Relaxed structures from a DFT study of these cases:
- tetrakis(tert-butoxo)hafnium adsorbed on a full inhibitor layer of acetic acid (bound by AcOH + NH2* → C2H3O2* + NH3; 4.3 per nm²) on amorphous Si3N4 with 4.3 NH2 and 4.3 NH per nm²
- the reaction N-H* + Hf(OtBu)4 → N-Hf(OtBu)3* + tBuOH (Hf(OtBu)4 = tetrakis(tert-butoxo)hafnium) at a full inhibitor layer of acetic acid (bound by AcOH + NH2* → C2H3O2* + NH3; 4.3 per nm²) on amorphous Si3N4 with 4.3 NH2 and 4.3 NH per nm²
- the reaction [C2H3O2]* + Hf(OtBu)4 → OtBu* + [C2H3O2]Hf(OtBu)3 (Hf(OtBu)4 = tetrakis(tert-butoxo)hafnium) at a full inhibitor layer of acetic acid (bound by AcOH + NH2* → C2H3O2* + NH3; 4.3 per nm²) on amorphous Si3N4 with 4.3 NH2 and 4.3 NH per nm²
- tetrakis(tert-butoxo)hafnium adsorbed on a full inhibitor layer of acetic acid (bound by AcOH + NH2* → C2H3O2* + NH3; 4.3 per nm²), less one molecule per cell, on amorphous Si3N4 with 4.3 NH2 and 4.3 NH per nm²
- the reaction N-H* + Hf(OtBu)4 → N-Hf(OtBu)3* + tBuOH (Hf(OtBu)4 = tetrakis(tert-butoxo)hafnium) at a full inhibitor layer of acetic acid (bound by AcOH + NH2* → C2H3O2* + NH3; 4.3 per nm²), less one molecule per cell, on amorphous Si3N4 with 4.3 NH2 and 4.3 NH per nm²
- the reaction [C2H3O2]* + Hf(OtBu)4 → OtBu* + [C2H3O2]Hf(OtBu)3 (Hf(OtBu)4 = tetrakis(tert-butoxo)hafnium) at a full inhibitor layer of acetic acid (bound by AcOH + NH2* → C2H3O2* + NH3; 4.3 per nm²), less one molecule per cell, on amorphous Si3N4 with 4.3 NH2 and 4.3 NH per nm²

They can include metastable forms and reference structures, such as a clean host or a free molecule. Learned potentials proposed many of the starting structures, and made any amorphous part.

A slab (C26H69HfN41O14Si31), relaxed in r2SCAN+rVV10 with the first 39 atoms held:
182
Lattice="10.7284 0 0 0.5929 10.8538 0 0 0 32.5" pbc="T T F"
H 2.188 4.547 6
H 5.754 2.33 6.18
H 10.494 4.261 6.169
H 3.997 7.335 6.398
H 6.981 8.052 6.418
H 3.483 2.948 6.589
H 6.258 10.457 6.727
H 5.228 4.859 6.786
Si 1.007 4.577 6.898
H 1.956 8.568 7.009
H 10.335 1.802 7.179
N 3.734 6.919 7.282
Si 5.192 1.868 7.478
N 3.711 2.662 7.536
N 8.811 6.255 7.483
H 2.967 10.382 7.474
N 5.474 0.144 7.553
H 8.732 0.884 7.606
H 11.187 8.916 7.608
N 0.959 6.191 7.706
Si 7.428 7.49 7.714
N 8.138 0.096 7.828
Si 4.791 5.75 7.882
Si 2.231 7.385 7.867
N 10.335 8.554 8.019
N 1.193 3.546 8.275
Si 10.277 6.88 8.401
N 3.258 10.443 8.433
Si 10.619 2.415 8.501
N 6.178 6.616 8.522
Si 6.697 0.455 8.707
N 6.376 2.136 8.839
Si 2.889 3.427 8.774
Si 9.291 9.658 8.783
Si 8.696 4.95 8.914
N 7.897 8.588 8.904
N 9.094 3.269 8.985
N 3.942 4.813 9.137
N 2.371 7.853 9.543
Si 2.262 0.795 9.617
N 0.54 1.148 9.577
Si 3.476 9.261 9.636
Si 7.488 3.037 9.841
N 9.799 5.961 9.789
N 7.273 4.747 9.89
N 3.083 2.265 9.99
N 4.975 8.633 9.995
Si 6.624 8.927 10.017
Si 6.413 6.203 10.213
N 7.108 10.53 10.339
N 9.651 10.518 10.306
Si 3.934 5.083 10.833
N 3.407 10.558 10.811
Si 10.524 0.26 10.904
Si 1.982 7.065 11.104
N 7.004 7.611 11.099
N 5.005 6.289 11.234
N 2.305 5.332 11.281
N 7.761 2.491 11.48
Si 10.041 5.743 11.451
Si 8.434 10.288 11.496
Si 3.667 2.455 11.605
N 4.666 3.794 11.646
Si 4.731 7.951 11.628
N 0.965 9.678 11.615
N 0.398 7.04 11.745
N 10.51 4.096 11.81
N 4.742 1.251 12.146
N 3.051 8.006 12.131
N 10.463 1.354 12.293
Si 9.418 2.756 12.264
Si 1.438 4.232 12.334
N 8.991 8.823 12.33
Si 4.361 10.711 12.267
Si 10.662 8.55 12.428
Si 6.434 1.687 12.502
N 2.215 2.697 12.548
N 8.738 6.021 12.518
Si 7.949 7.497 12.494
H 4.907 4.108 12.586
N 5.21 9.28 12.646
Si 2.147 9.363 12.841
N 7.292 0.268 12.852
Si 1.277 1.4 13.213
H 8.46 5.321 13.196
H 6.008 9.374 13.256
N 2.918 10.851 13.311
H 7.733 0.159 13.758
O 9.017 3.218 13.809
O 6.237 2.602 13.899
O 1.297 4.92 13.874
O 7.053 7.677 13.892
N 0.879 8.794 13.872
O 3.507 5.07 14.234
O 6.617 5.541 14.434
C 2.369 5.188 14.638
C 6.389 6.717 14.577
O 0.834 1.894 14.726
H 0.957 8.173 14.665
H 4.568 7.732 14.925
O 5.268 0.885 14.999
C 5.593 2.049 14.963
C 8.846 2.64 15.013
O 8.666 1.458 15.168
H 9.653 9.506 15.305
H 9.661 6.934 15.432
C 5.386 7.302 15.511
H 5.326 4.041 15.707
H 2.525 0.044 15.891
H 8.125 4.401 15.921
C 1.134 1.645 16.02
H 9.869 4.157 16.049
C 1.994 5.594 16.026
H 1.191 6.331 16.026
H 8.027 9.477 16.016
H 1.436 10.387 15.966
C 5.359 3.019 16.076
C 8.902 3.656 16.1
H 5.836 8.12 16.074
H 4.993 6.533 16.166
C 9.097 9.503 16.243
H 8.147 6.827 16.341
C 1.561 0.258 16.359
C 9.221 6.989 16.432
H 1.613 4.701 16.531
H 4.441 2.746 16.596
H 2.858 5.981 16.561
O 1.019 2.533 16.832
H 6.187 2.921 16.783
H 9.31 10.44 16.758
H 9.633 6.182 17.039
H 8.783 3.184 17.072
C 9.505 8.321 17.105
O 10.919 8.393 17.337
H 1.65 0.175 17.439
H 5.293 9.701 17.451
H 5.347 7.253 18.317
H 7.684 8.324 18.274
C 8.761 8.375 18.439
H 3.972 0.085 18.471
O 3.121 8.696 18.549
C 5.124 10.001 18.486
H 10.116 1.619 18.678
H 0.528 4.893 18.666
H 8.663 0.657 19.006
Hf 1.224 8.613 18.976
H 8.977 9.312 18.958
H 6.093 10.185 18.957
H 9.048 7.539 19.084
C 4.342 8.933 19.245
C 5.109 7.615 19.317
H 9.724 5.342 19.439
C 9.44 1.274 19.463
C 10.72 4.931 19.616
H 4.498 6.863 19.819
H 8.96 2.144 19.918
H 2.692 5.124 19.949
H 6.041 7.733 19.874
O 0.675 10.215 19.876
H 10.612 3.909 19.978
O 0.92 7.084 20.09
H 1.269 1.675 20.332
C 10.21 0.475 20.511
C 0.752 5.785 20.626
H 3.461 10.354 20.618
C 4.029 9.422 20.658
C 2.133 5.192 20.885
C 0.593 1.328 21.117
H 3.439 8.675 21.198
H 4.947 9.601 21.223
H 9.091 10.182 21.167
H 2.053 4.19 21.312
H 0.177 2.199 21.627
H 2.692 5.824 21.579
C 9.87 10.811 21.602
H 9.722 6.37 21.735
H 1.163 0.745 21.843
C 10.695 5.913 21.927
H 8.797 0.784 22.13
H 10.431 10.214 22.323
H 10.537 4.935 22.385
H 0.51 6.544 22.633

A slab (C26H69HfN41O14Si31), relaxed in r2SCAN+rVV10 with the first 39 atoms held:
182
Lattice="10.7284 0 0 0.5929 10.8538 0 0 0 32.5" pbc="T T F"
H 2.188 4.547 6
H 5.754 2.33 6.18
H 10.494 4.261 6.169
H 3.997 7.335 6.398
H 6.981 8.052 6.418
H 3.483 2.948 6.589
H 6.258 10.457 6.727
H 5.228 4.859 6.786
Si 1.007 4.577 6.898
H 1.956 8.568 7.009
H 10.335 1.802 7.179
N 3.734 6.919 7.282
Si 5.192 1.868 7.478
N 3.711 2.662 7.536
N 8.811 6.255 7.483
H 2.967 10.382 7.474
N 5.474 0.144 7.553
H 8.732 0.884 7.606
H 11.187 8.916 7.608
N 0.959 6.191 7.706
Si 7.428 7.49 7.714
N 8.138 0.096 7.828
Si 4.791 5.75 7.882
Si 2.231 7.385 7.867
N 10.335 8.554 8.019
N 1.193 3.546 8.275
Si 10.277 6.88 8.401
N 3.258 10.443 8.433
Si 10.619 2.415 8.501
N 6.178 6.616 8.522
Si 6.697 0.455 8.707
N 6.376 2.136 8.839
Si 2.889 3.427 8.774
Si 9.291 9.658 8.783
Si 8.696 4.95 8.914
N 7.897 8.588 8.904
N 9.094 3.269 8.985
N 3.942 4.813 9.137
N 2.371 7.853 9.543
Si 2.261 0.795 9.618
N 0.539 1.147 9.577
Si 3.481 9.26 9.633
Si 7.491 3.037 9.841
N 9.796 5.963 9.79
N 7.27 4.744 9.883
N 3.082 2.266 9.992
N 4.976 8.627 10.001
Si 6.629 8.923 10.023
Si 6.418 6.2 10.211
N 7.106 10.53 10.341
N 9.646 10.516 10.311
Si 3.933 5.088 10.832
N 3.416 10.558 10.808
Si 10.519 0.261 10.904
Si 1.972 7.065 11.103
N 7.033 7.596 11.079
N 5.013 6.288 11.241
N 2.303 5.333 11.285
N 7.766 2.501 11.483
Si 10.034 5.742 11.452
Si 8.427 10.293 11.505
Si 3.664 2.456 11.608
N 4.658 3.798 11.648
Si 4.717 7.946 11.629
N 0.966 9.68 11.614
N 0.39 7.043 11.747
N 10.506 4.095 11.803
N 3.045 7.997 12.133
N 4.746 1.262 12.16
N 10.464 1.355 12.295
Si 9.418 2.758 12.275
Si 1.431 4.227 12.329
N 8.983 8.828 12.347
Si 4.375 10.714 12.258
Si 10.658 8.556 12.432
Si 6.44 1.705 12.51
N 8.721 6.004 12.516
Si 7.946 7.489 12.488
N 2.213 2.697 12.554
H 4.898 4.104 12.589
N 5.235 9.286 12.608
Si 2.152 9.363 12.836
N 7.302 0.29 12.858
Si 1.28 1.39 13.21
H 8.584 5.383 13.306
N 2.933 10.846 13.305
H 5.897 9.294 13.367
H 7.731 0.172 13.768
O 9.062 3.203 13.838
O 6.982 7.633 13.837
O 6.259 2.661 13.879
O 1.253 4.927 13.862
N 0.888 8.796 13.87
O 3.442 5.124 14.289
C 2.287 5.279 14.633
H 0.971 8.148 14.639
O 0.845 1.806 14.745
C 6.599 6.768 14.796
H 4.551 7.241 14.87
C 5.676 2.123 14.99
O 7.158 5.718 14.996
O 5.364 0.956 15.059
C 8.948 2.626 15.053
O 8.64 1.471 15.217
C 5.414 7.283 15.54
H 9.285 8.047 15.468
H 9.693 9.773 15.517
H 8 9.268 15.563
H 4.731 3.864 15.714
H 5.571 8.325 15.821
H 0.842 6.207 15.941
C 9.008 9.015 15.897
H 3.083 10.683 15.906
C 1.415 1.64 15.968
H 8.743 4.539 15.966
C 1.871 5.849 15.955
C 5.464 3.133 16.065
C 9.253 3.594 16.148
H 10.329 3.783 16.138
H 1.347 10.462 16.103
H 6.383 3.688 16.25
H 2.55 6.643 16.266
C 1.601 0.225 16.406
H 5.218 6.661 16.407
O 1.685 2.605 16.638
H 1.938 5.04 16.687
H 5.104 2.639 16.964
H 8.968 3.172 17.109
C 9.07 8.954 17.413
H 1.746 0.2 17.484
H 8.607 6.845 17.538
H 8.628 0.24 17.649
H 7.19 7.902 17.667
H 7.563 10.49 17.707
O 10.431 8.74 17.795
H 4.736 9.086 17.774
C 8.239 7.791 17.945
C 8.592 10.277 18.006
H 4.495 6.562 18.354
H 10.468 2.137 18.638
C 4.71 9.292 18.845
H 8.304 7.749 19.035
O 2.579 8.218 18.991
H 4.27 10.281 18.989
H 8.634 10.242 19.101
H 5.735 9.311 19.222
H 2.107 1.877 19.327
C 4.481 6.846 19.407
Hf 0.813 8.933 19.374
C 3.879 8.237 19.568
H 9.142 1.656 19.718
C 10.148 2.079 19.679
H 5.504 6.811 19.791
H 3.879 6.111 19.945
O 0.997 10.77 19.892
H 10.117 3.093 20.087
C 1.801 1.796 20.372
C 0.395 1.212 20.467
H 0.473 5.352 20.519
H 8.806 6.084 20.679
H 1.83 2.796 20.813
O 10.734 7.925 20.796
H 2.515 1.165 20.906
C 3.768 8.591 21.052
H 3.3 9.572 21.174
C 0.636 5.741 21.526
H 4.754 8.625 21.522
H 1.686 6.028 21.615
H 3.164 7.847 21.576
C 8.993 6.538 21.654
C 10.459 6.945 21.776
H 8.351 7.415 21.757
C 10.686 1.078 21.922
H 9.691 0.63 21.974
H 0.435 4.943 22.245
H 10.655 2.053 22.412
H 8.723 5.818 22.429
H 0.653 0.436 22.467
C 10.734 7.556 23.147
H 1.046 7.879 23.213
H 10.093 8.425 23.304
H 10.543 6.833 23.943

A slab (C10H33N41O10Si31), relaxed in r2SCAN+rVV10 with the first 39 atoms held:
125
Lattice="10.7284 0 0 0.5929 10.8538 0 0 0 25" pbc="T T F"
H 2.188 4.547 6
H 5.754 2.33 6.18
H 10.494 4.261 6.169
H 3.997 7.335 6.398
H 6.981 8.052 6.418
H 3.483 2.948 6.589
H 6.258 10.457 6.727
H 5.228 4.859 6.786
Si 1.007 4.577 6.898
H 1.956 8.568 7.009
H 10.335 1.802 7.179
N 3.734 6.919 7.282
Si 5.192 1.868 7.478
N 3.711 2.662 7.536
N 8.811 6.255 7.483
H 2.967 10.382 7.474
N 5.474 0.144 7.553
H 8.732 0.884 7.606
H 11.187 8.916 7.608
N 0.959 6.191 7.706
Si 7.428 7.49 7.714
N 8.138 0.096 7.828
Si 4.791 5.75 7.882
Si 2.231 7.385 7.867
N 10.335 8.554 8.019
N 1.193 3.546 8.275
Si 10.277 6.88 8.401
N 3.258 10.443 8.433
Si 10.619 2.415 8.501
N 6.178 6.616 8.522
Si 6.697 0.455 8.707
N 6.376 2.136 8.839
Si 2.889 3.427 8.774
Si 9.291 9.658 8.783
Si 8.696 4.95 8.914
N 7.897 8.588 8.904
N 9.094 3.269 8.985
N 3.942 4.813 9.137
N 2.371 7.853 9.543
Si 2.26 0.793 9.617
N 0.537 1.144 9.575
Si 3.485 9.259 9.635
Si 7.493 3.038 9.838
N 9.796 5.962 9.79
N 7.269 4.744 9.878
N 3.081 2.264 9.989
N 4.978 8.629 10.014
Si 6.633 8.919 10.033
Si 6.419 6.199 10.213
N 7.104 10.529 10.344
N 9.642 10.509 10.316
Si 3.931 5.092 10.829
N 3.418 10.559 10.808
Si 10.514 0.262 10.903
Si 1.967 7.068 11.103
N 7.046 7.587 11.083
N 5.01 6.29 11.236
N 2.298 5.336 11.272
N 7.774 2.503 11.476
Si 10.031 5.748 11.451
Si 8.42 10.297 11.516
Si 3.666 2.456 11.603
N 4.656 3.8 11.637
Si 4.707 7.941 11.639
N 0.962 9.686 11.622
N 0.385 7.049 11.748
N 10.51 4.105 11.819
N 3.036 7.996 12.138
N 4.749 1.265 12.159
N 10.465 1.36 12.287
Si 9.418 2.763 12.278
Si 1.439 4.231 12.323
Si 4.382 10.713 12.256
Si 10.651 8.561 12.437
N 8.974 8.834 12.368
Si 6.443 1.721 12.5
N 2.216 2.699 12.548
N 8.708 5.993 12.511
Si 7.941 7.488 12.503
H 4.893 4.107 12.578
N 5.251 9.283 12.603
Si 2.146 9.363 12.844
N 7.298 0.306 12.864
Si 1.281 1.39 13.195
N 2.939 10.843 13.306
H 8.742 5.473 13.383
H 5.802 9.243 13.446
H 7.74 0.207 13.771
O 6.283 2.73 13.831
O 9.081 3.176 13.854
O 1.311 4.943 13.858
O 6.953 7.569 13.856
N 0.879 8.791 13.878
O 3.513 5.23 14.182
C 2.366 5.347 14.568
H 0.975 8.102 14.608
O 0.838 1.747 14.74
C 5.699 2.259 14.971
O 5.328 1.117 15.088
C 9.006 2.564 15.059
C 7.051 6.955 15.053
O 8.609 1.437 15.212
O 8.006 6.29 15.374
H 4.998 6.657 15.407
H 4.789 4.017 15.681
C 1.65 1.794 15.839
H 10.454 3.829 15.942
C 1.998 5.961 15.885
C 5.831 7.184 15.884
H 5.584 8.247 15.905
C 5.571 3.325 16.006
H 0.932 6.164 15.958
H 2.579 6.871 16.04
H 2.798 10.63 15.963
O 2.217 2.808 16.148
H 6.497 3.895 16.085
C 9.445 3.474 16.159
H 8.805 4.357 16.186
C 1.685 0.505 16.59
H 0.669 0.134 16.735
H 2.273 5.249 16.665
H 5.986 6.807 16.891
H 5.293 2.885 16.959
H 9.417 2.949 17.11
H 2.207 0.63 17.534

A slab (C22H59HfN41O13Si31), relaxed in r2SCAN+rVV10 with the first 39 atoms held:
167
Lattice="10.7284 0 0 0.5929 10.8538 0 0 0 32.5" pbc="T T F"
H 2.188 4.547 6
H 5.754 2.33 6.18
H 10.494 4.261 6.169
H 3.997 7.335 6.398
H 6.981 8.052 6.418
H 3.483 2.948 6.589
H 6.258 10.457 6.727
H 5.228 4.859 6.786
Si 1.007 4.577 6.898
H 1.956 8.568 7.009
H 10.335 1.802 7.179
N 3.734 6.919 7.282
Si 5.192 1.868 7.478
N 3.711 2.662 7.536
N 8.811 6.255 7.483
H 2.967 10.382 7.474
N 5.474 0.144 7.553
H 8.732 0.884 7.606
H 11.187 8.916 7.608
N 0.959 6.191 7.706
Si 7.428 7.49 7.714
N 8.138 0.096 7.828
Si 4.791 5.75 7.882
Si 2.231 7.385 7.867
N 10.335 8.554 8.019
N 1.193 3.546 8.275
Si 10.277 6.88 8.401
N 3.258 10.443 8.433
Si 10.619 2.415 8.501
N 6.178 6.616 8.522
Si 6.697 0.455 8.707
N 6.376 2.136 8.839
Si 2.889 3.427 8.774
Si 9.291 9.658 8.783
Si 8.696 4.95 8.914
N 7.897 8.588 8.904
N 9.094 3.269 8.985
N 3.942 4.813 9.137
N 2.371 7.853 9.543
Si 2.251 0.794 9.613
N 0.529 1.13 9.571
Si 3.469 9.264 9.641
Si 7.486 3.039 9.829
N 9.805 5.971 9.791
N 7.275 4.751 9.897
N 3.079 2.259 9.983
N 4.968 8.645 10.016
Si 6.623 8.926 10.019
Si 6.411 6.208 10.216
N 7.117 10.527 10.342
N 9.665 10.468 10.314
Si 3.929 5.091 10.829
N 3.373 10.56 10.819
Si 10.537 0.214 10.91
Si 1.966 7.088 11.121
N 7.019 7.612 11.1
N 4.996 6.302 11.231
N 2.294 5.344 11.255
N 7.761 2.459 11.446
Si 10.052 5.756 11.455
Si 8.446 10.258 11.503
Si 3.667 2.451 11.593
N 4.667 3.789 11.622
Si 4.705 7.957 11.649
N 0.952 9.658 11.697
N 10.507 4.085 11.753
N 0.396 7.054 11.801
N 4.721 1.235 12.153
Si 9.427 2.745 12.203
N 3.031 8.012 12.168
N 10.462 1.344 12.262
Si 1.428 4.219 12.277
Si 4.325 10.699 12.277
N 8.993 8.817 12.402
Si 6.425 1.663 12.458
N 2.211 2.69 12.528
N 8.762 6.018 12.529
Si 7.958 7.483 12.497
H 4.936 4.1 12.556
Si 10.667 8.546 12.566
N 5.183 9.274 12.684
N 7.263 0.243 12.837
Si 2.114 9.349 12.949
H 8.373 5.265 13.081
Si 1.257 1.405 13.188
H 6.054 9.425 13.174
N 2.308 0 13.345
H 7.702 0.151 13.745
O 9.015 3.231 13.735
O 6.232 2.621 13.83
O 1.266 4.941 13.795
O 7.036 7.611 13.89
O 6.464 5.445 14.022
O 3.482 5.042 14.068
N 0.875 8.782 14.06
C 6.314 6.588 14.388
C 2.361 5.289 14.469
O 0.758 1.895 14.679
C 5.621 2.105 14.924
C 8.702 2.571 14.861
O 8.718 1.371 14.962
H 4.645 7.739 14.973
O 5.451 0.917 15.077
C 5.348 7.031 15.419
H 7.723 4.308 15.504
H 3.132 1.012 15.599
H 4.104 3.336 15.687
C 2.083 5.996 15.745
H 8.994 6.297 15.714
C 1.409 2.293 15.793
H 5.681 4.082 15.752
H 4.814 6.171 15.804
H 2.647 6.927 15.764
C 5.158 3.144 15.893
C 8.361 3.541 15.931
H 1.02 6.168 15.867
H 9.29 4.015 16.245
H 5.88 7.562 16.204
Hf 0.835 8.968 16.215
C 2.412 1.348 16.344
O 1.106 3.335 16.321
H 8.123 7.678 16.396
H 2.431 5.387 16.58
C 8.527 6.688 16.62
H 5.105 9.44 16.563
H 1.882 0.457 16.683
H 7.81 0.673 16.785
H 7.891 3.055 16.781
H 5.251 2.76 16.908
H 7.705 6.031 16.908
O 2.643 8.948 16.906
O 10.869 10.57 17.019
H 2.913 1.809 17.192
O 10.542 7.718 17.245
H 9.823 2.257 17.341
H 10.719 5.039 17.277
H 8.352 9.943 17.544
C 4.843 9.665 17.593
C 8.014 0.138 17.708
C 9.548 6.825 17.738
H 4.295 6.935 17.681
H 4.741 10.747 17.663
C 3.551 8.958 18.015
C 9.488 0.262 18.089
C 10.221 5.513 18.117
H 5.67 9.367 18.243
C 9.904 1.712 18.272
H 7.376 0.522 18.508
H 9.489 4.811 18.521
C 3.798 7.516 18.453
H 0.215 1.769 18.603
H 2.845 7.036 18.687
H 8.392 8.345 18.794
H 10.97 5.703 18.89
H 2.606 10.702 18.878
H 9.28 2.196 19.028
C 8.856 7.379 18.982
H 10.44 9.305 19.223
C 2.927 9.706 19.185
H 8.077 6.678 19.289
H 4.422 7.499 19.349
C 10.352 10.372 19.399
H 2.065 9.162 19.57
H 9.558 7.482 19.811
H 11.269 10.727 19.865
H 3.658 9.812 19.99
H 9.532 10.539 20.1

A slab (C12H39N41O9Si31), relaxed in r2SCAN+rVV10 with the first 39 atoms held:
132
Lattice="10.7284 0 0 0.5929 10.8538 0 0 0 32.5" pbc="T T F"
H 2.188 4.547 6
H 5.754 2.33 6.18
H 10.494 4.261 6.169
H 3.997 7.335 6.398
H 6.981 8.052 6.418
H 3.483 2.948 6.589
H 6.258 10.457 6.727
H 5.228 4.859 6.786
Si 1.007 4.577 6.898
H 1.956 8.568 7.009
H 10.335 1.802 7.179
N 3.734 6.919 7.282
Si 5.192 1.868 7.478
N 3.711 2.662 7.536
N 8.811 6.255 7.483
H 2.967 10.382 7.474
N 5.474 0.144 7.553
H 8.732 0.884 7.606
H 11.187 8.916 7.608
N 0.959 6.191 7.706
Si 7.428 7.49 7.714
N 8.138 0.096 7.828
Si 4.791 5.75 7.882
Si 2.231 7.385 7.867
N 10.335 8.554 8.019
N 1.193 3.546 8.275
Si 10.277 6.88 8.401
N 3.258 10.443 8.433
Si 10.619 2.415 8.501
N 6.178 6.616 8.522
Si 6.697 0.455 8.707
N 6.376 2.136 8.839
Si 2.889 3.427 8.774
Si 9.291 9.658 8.783
Si 8.696 4.95 8.914
N 7.897 8.588 8.904
N 9.094 3.269 8.985
N 3.942 4.813 9.137
N 2.371 7.853 9.543
Si 2.266 0.798 9.612
N 0.545 1.148 9.563
Si 3.482 9.259 9.636
Si 7.487 3.04 9.835
N 9.799 5.956 9.794
N 7.271 4.747 9.884
N 3.083 2.267 9.997
N 4.977 8.629 10.003
Si 6.625 8.923 10.022
Si 6.407 6.199 10.22
N 7.098 10.532 10.342
N 9.645 10.55 10.301
Si 3.927 5.081 10.824
N 3.416 10.563 10.801
Si 10.534 0.266 10.893
Si 1.984 7.074 11.104
N 6.993 7.61 11.118
N 4.994 6.285 11.224
N 2.299 5.333 11.279
N 7.765 2.489 11.469
Si 10.039 5.76 11.462
Si 8.426 10.321 11.49
Si 3.657 2.458 11.621
N 4.666 3.786 11.617
Si 4.738 7.94 11.648
N 0.971 9.677 11.587
N 0.399 7.056 11.741
N 10.5 4.115 11.882
N 3.051 8.009 12.136
N 4.737 1.258 12.195
N 10.483 1.359 12.272
Si 9.425 2.751 12.261
Si 1.449 4.239 12.348
N 8.981 8.859 12.304
Si 4.355 10.706 12.257
Si 10.649 8.572 12.408
Si 6.429 1.742 12.512
H 4.994 4.158 12.506
N 8.73 6.032 12.518
Si 7.954 7.514 12.504
N 2.214 2.706 12.567
N 5.204 9.281 12.662
Si 2.136 9.365 12.836
N 7.257 0.292 12.873
H 6.088 9.415 13.127
Si 1.271 1.4 13.248
N 2.921 10.841 13.298
H 8.748 5.506 13.386
H 7.749 0.152 13.744
O 6.459 4.732 13.73
O 8.884 2.812 13.815
O 1.34 4.996 13.862
O 7.017 7.645 13.878
N 0.844 8.832 13.857
O 6.181 2.523 13.983
O 3.539 5.208 14.248
C 6.237 3.783 14.44
C 2.387 5.418 14.567
H 0.862 8.195 14.637
O 0.828 1.771 14.775
H 3.568 1.238 15.024
C 9.054 3.239 15.073
C 7.535 7.638 15.123
H 3.242 2.962 15.247
O 9.373 4.368 15.346
O 8.722 7.599 15.338
C 3.122 1.974 15.691
H 7.711 1.756 15.787
C 2.006 6.168 15.812
H 2.473 7.154 15.776
H 2.503 10.385 15.844
H 9.413 1.346 15.932
C 5.971 3.911 15.91
H 0.926 6.249 15.928
C 1.655 1.67 15.977
C 8.692 2.155 16.046
H 5.06 4.504 16.008
H 5.74 6.897 15.97
H 5.9 8.64 16.028
C 6.451 7.705 16.153
H 5.843 2.953 16.404
H 6.791 4.471 16.362
C 1.501 0.263 16.54
H 1.02 3.675 16.464
H 3.67 1.95 16.635
H 0.449 0.028 16.709
H 2.431 5.65 16.675
C 1.121 2.709 16.956
H 8.689 2.53 17.066
H 6.87 7.644 17.154
H 0.147 2.427 17.348
H 2.032 0.184 17.492
H 1.806 2.807 17.801

A molecule (C14H30HfO5), relaxed in r2SCAN+rVV10:
50
C14H30HfO5
C 0.59 -1.214 -4.821
C 0.511 -0.965 -3.353
O -0.295 -0.083 -2.896
O 1.221 -1.611 -2.529
H 1.369 -1.936 -5.051
H 0.774 -0.273 -5.338
H -0.376 -1.585 -5.167
Hf 0.315 -0.491 -0.816
C -0.64 -4.113 1.263
C -0.988 -2.631 1.201
C -0.552 -1.916 2.477
C -2.481 -2.43 0.959
O -0.28 -2.067 0.107
H 0.434 -4.24 1.405
H -1.163 -4.602 2.087
H -0.923 -4.603 0.33
H -1.059 -2.328 3.352
H 0.525 -2.027 2.616
H -0.788 -0.852 2.407
H -2.701 -1.364 0.877
H -2.78 -2.919 0.03
H -3.071 -2.846 1.778
C 4.002 0.147 1.102
C 2.803 0.985 0.675
C 1.992 1.43 1.888
C 3.246 2.19 -0.147
O 1.98 0.175 -0.148
H 4.676 0.727 1.736
H 3.667 -0.729 1.659
H 4.554 -0.193 0.225
H 1.662 0.56 2.46
H 1.108 1.983 1.564
H 2.587 2.07 2.543
H 3.897 2.844 0.436
H 3.789 1.859 -1.034
H 2.375 2.765 -0.468
C -3.037 1.481 -1.163
C -1.888 1.879 -0.241
C -2.382 2.084 1.187
C -1.196 3.137 -0.759
O -0.942 0.828 -0.226
H -3.794 2.267 -1.204
H -2.662 1.3 -2.17
H -3.509 0.566 -0.8
H -3.117 2.89 1.234
H -1.546 2.337 1.842
H -2.846 1.169 1.559
H -1.887 3.981 -0.792
H -0.812 2.962 -1.766
H -0.359 3.4 -0.108
